Relaxed structures: Y5N

In Y5N, one N atom in 4 was replaced by C, O or P. All runs used one cell of 24 atoms, in which the atoms and the lattice relaxed.

C substituting for N in Y5N (R-3m), 1 in 4, relaxed in r2SCAN:
{"group": "R-3m", "cell": {"a": 7.101, "c": 44.915}, "sites": [["C", "3a", 0, 0, 0], ["N", "9e", 0, 0.5, 0], ["Y", "3b", 0, 0, 0.5], ["Y", "6c", 0, 0, 0.101], ["Y", "6c", 0, 0, 0.304], ["Y", "9d", 0, 0.5, 0.5], ["Y", "18h", 0.0006, 0.5003, 0.8988], ["Y", "18h", 0.0021, 0.5011, 0.3033]]}

C substituting for N in Y5N (R-3m), 1 in 4, relaxed in PBEsol:
{"group": "R-3m", "cell": {"a": 6.97, "c": 44.198}, "sites": [["C", "3b", 0, 0, 0.5], ["N", "9d", 0, 0.5, 0.5], ["Y", "3a", 0, 0, 0], ["Y", "6c", 0, 0, 0.1963], ["Y", "6c", 0, 0, 0.3983], ["Y", "9e", 0, 0.5, 0], ["Y", "18h", 0.0007, 0.5003, 0.3981], ["Y", "18h", 0.0024, 0.5012, 0.803]]}

O substituting for N in Y5N (R-3m), 1 in 4, relaxed in r2SCAN:
{"group": "R-3m", "cell": {"a": 7.078, "c": 44.579}, "sites": [["N", "9e", 0, 0.5, 0], ["O", "3a", 0, 0, 0], ["Y", "3b", 0, 0, 0.5], ["Y", "6c", 0, 0, 0.1004], ["Y", "6c", 0, 0, 0.3034], ["Y", "9d", 0, 0.5, 0.5], ["Y", "18h", 0.0006, 0.5003, 0.1007], ["Y", "18h", 0.0042, 0.5021, 0.3035]]}

O substituting for N in Y5N (R-3m), 1 in 4, relaxed in PBEsol:
{"group": "R-3m", "cell": {"a": 6.952, "c": 43.852}, "sites": [["N", "9d", 0, 0.5, 0.5], ["O", "3b", 0, 0, 0.5], ["Y", "3a", 0, 0, 0], ["Y", "6c", 0, 0, 0.197], ["Y", "6c", 0, 0, 0.3989], ["Y", "9e", 0, 0.5, 0], ["Y", "18h", 0.0007, 0.5003, 0.6012], ["Y", "18h", 0.0038, 0.5019, 0.8031]]}

P substituting for N in Y5N (R-3m), 1 in 4, relaxed in r2SCAN:
{"group": "R-3m", "cell": {"a": 7.215, "c": 44.97}, "sites": [["N", "9d", 0, 0.5, 0.5], ["P", "3b", 0, 0, 0.5], ["Y", "3a", 0, 0, 0], ["Y", "6c", 0, 0, 0.1955], ["Y", "6c", 0, 0, 0.3997], ["Y", "9e", 0, 0.5, 0], ["Y", "18h", 0.0005, 0.5003, 0.398], ["Y", "18h", 0.0246, 0.5123, 0.8021]]}

P substituting for N in Y5N (R-3m), 1 in 4, relaxed in PBEsol:
{"group": "R-3m", "cell": {"a": 7.082, "c": 44.206}, "sites": [["N", "9d", 0, 0.5, 0.5], ["P", "3b", 0, 0, 0.5], ["Y", "3a", 0, 0, 0], ["Y", "6c", 0, 0, 0.1959], ["Y", "6c", 0, 0, 0.3988], ["Y", "9e", 0, 0.5, 0], ["Y", "18h", 0.0003, 0.5001, 0.3974], ["Y", "18h", 0.0247, 0.5123, 0.8017]]}
